Relaxed surfaces of IrFe8 (R-3)

Miller indices refer to the conventional cell with roughly a = 7.1 Å, c = 7.5 Å. A slab's termination, or an adsorbate's site, needn't be the most stable one. Unless it was free, the lattice is the bulk crystal's, which may come from another functional.

A (11-20) slab (24 Fe and 3 Ir atoms, net moment 70.5 μB), relaxed in r2SCAN:
27
Lattice="4.8011 0 0 -0.8669 6.4177 0 0 0 23.8057" pbc="T T F"
Fe 0.758 1.211 7.209
Fe 2.048 3.358 7.256
Fe 3.35 5.532 7.306
Fe 3.022 1.047 8.318
Ir 4.359 3.194 8.289
Fe 0.873 5.363 8.308
Fe 0.418 0.692 9.51
Fe 1.761 2.818 9.558
Fe 3.016 4.99 9.564
Fe 2.585 0.35 10.708
Fe 3.923 2.483 10.724
Fe 0.445 4.602 10.709
Ir 0 0 11.903
Fe 1.325 2.162 11.901
Fe 2.609 4.256 11.904
Fe 3.489 1.816 13.097
Fe 0.011 3.935 13.081
Fe 1.349 6.068 13.098
Fe 0.918 1.428 14.242
Fe 2.173 3.6 14.248
Fe 3.516 5.726 14.296
Fe 3.062 1.055 15.497
Ir -0.425 3.224 15.517
Fe 0.912 5.371 15.488
Fe 0.584 0.885 16.5
Fe 1.886 3.06 16.55
Fe 3.176 5.207 16.596

A (11-20) slab with O added as an adsorbate (48 Fe, 6 Ir and 1 O atoms, net moment 141.9 μB), relaxed in r2SCAN with the first 30 atoms held:
55
Lattice="3.9342 6.4177 0 -5.6681 6.4177 0 0 0 23.8057" pbc="T T F"
Fe -2.753 3.358 6.006
Fe 2.048 3.358 6.006
Fe -4.91 7.628 5.959
Fe -0.108 7.628 5.959
Fe -1.451 5.532 6.056
Fe 3.35 5.532 6.056
Ir -0.442 3.194 7.039
Ir -1.309 9.611 7.039
Fe -3.928 5.363 7.058
Fe 0.873 5.363 7.058
Fe -2.646 7.465 7.068
Fe 2.155 7.465 7.068
Fe 0.418 0.692 8.26
Fe -1.785 4.99 8.314
Fe 3.016 4.99 8.314
Fe -0.449 7.11 8.26
Fe -3.907 9.235 8.308
Fe 0.894 9.235 8.308
Fe -0.878 2.483 9.474
Fe 0.445 4.602 9.459
Fe -3.083 6.768 9.458
Fe 1.718 6.768 9.458
Fe -1.745 8.9 9.474
Fe -0.421 11.019 9.459
Ir 0 0 10.653
Fe 1.325 2.162 10.651
Fe -2.192 4.256 10.654
Fe 2.609 4.256 10.654
Ir -0.867 6.418 10.653
Fe 0.458 8.579 10.651
Fe -1.311 1.815 11.843
Fe 0.009 3.931 11.826
Fe -3.452 6.065 11.845
Fe 1.347 6.07 11.838
Fe -0.858 10.349 11.836
Fe -2.176 8.229 11.853
Fe -2.636 3.594 12.996
Fe 2.178 3.583 12.993
Fe -1.294 5.722 13.036
Fe -4.742 7.838 12.987
Fe 0.046 7.842 13.017
Fe -2.155 12.133 13.053
Fe 0.861 5.304 14.176
Fe -3.906 5.369 14.231
Fe 2.204 7.485 14.215
Ir -0.444 3.202 14.254
Fe -2.562 7.455 14.263
Ir -1.302 9.645 14.29
Fe -5.053 7.274 15.22
Fe -1.68 5.212 15.318
Fe -3.776 9.403 15.28
Fe 0.981 9.508 15.284
Fe 3.099 5.204 15.402
Fe -0.225 7.272 15.372
O 1.535 6.388 15.727

A (11-20) slab (48 Fe and 6 Ir atoms, net moment 141.3 μB), relaxed in r2SCAN with the first 30 atoms held:
54
Lattice="3.9342 6.4177 0 -5.6681 6.4177 0 0 0 23.8057" pbc="T T F"
Fe -2.753 3.358 6.006
Fe 2.048 3.358 6.006
Fe -4.91 7.628 5.959
Fe -0.108 7.628 5.959
Fe -1.451 5.532 6.056
Fe 3.35 5.532 6.056
Ir -0.442 3.194 7.039
Ir -1.309 9.611 7.039
Fe -3.928 5.363 7.058
Fe 0.873 5.363 7.058
Fe -2.646 7.465 7.068
Fe 2.155 7.465 7.068
Fe 0.418 0.692 8.26
Fe -1.785 4.99 8.314
Fe 3.016 4.99 8.314
Fe -0.449 7.11 8.26
Fe -3.907 9.235 8.308
Fe 0.894 9.235 8.308
Fe -0.878 2.483 9.474
Fe 0.445 4.602 9.459
Fe -3.083 6.768 9.458
Fe 1.718 6.768 9.458
Fe -1.745 8.9 9.474
Fe -0.421 11.019 9.459
Ir 0 0 10.653
Fe 1.325 2.162 10.651
Fe -2.192 4.256 10.654
Fe 2.609 4.256 10.654
Ir -0.867 6.418 10.653
Fe 0.458 8.579 10.651
Fe -1.311 1.819 11.845
Fe 0.014 3.938 11.834
Fe -3.451 6.071 11.847
Fe 1.351 6.072 11.847
Fe -2.179 8.235 11.846
Fe -0.853 10.354 11.834
Fe -2.624 3.602 12.999
Fe 2.18 3.602 13
Fe -1.281 5.732 13.047
Fe -4.747 7.849 12.993
Fe 0.053 7.851 12.991
Fe -2.149 12.147 13.045
Fe -3.881 5.377 14.231
Fe 0.915 5.375 14.233
Fe -2.595 7.477 14.247
Fe 2.196 7.477 14.244
Ir -0.425 3.229 14.268
Ir -1.286 9.649 14.273
Fe -5.079 7.303 15.248
Fe -1.623 5.217 15.344
Fe 3.177 5.211 15.342
Fe -0.266 7.306 15.252
Fe -3.786 9.482 15.296
Fe 1.021 9.485 15.301
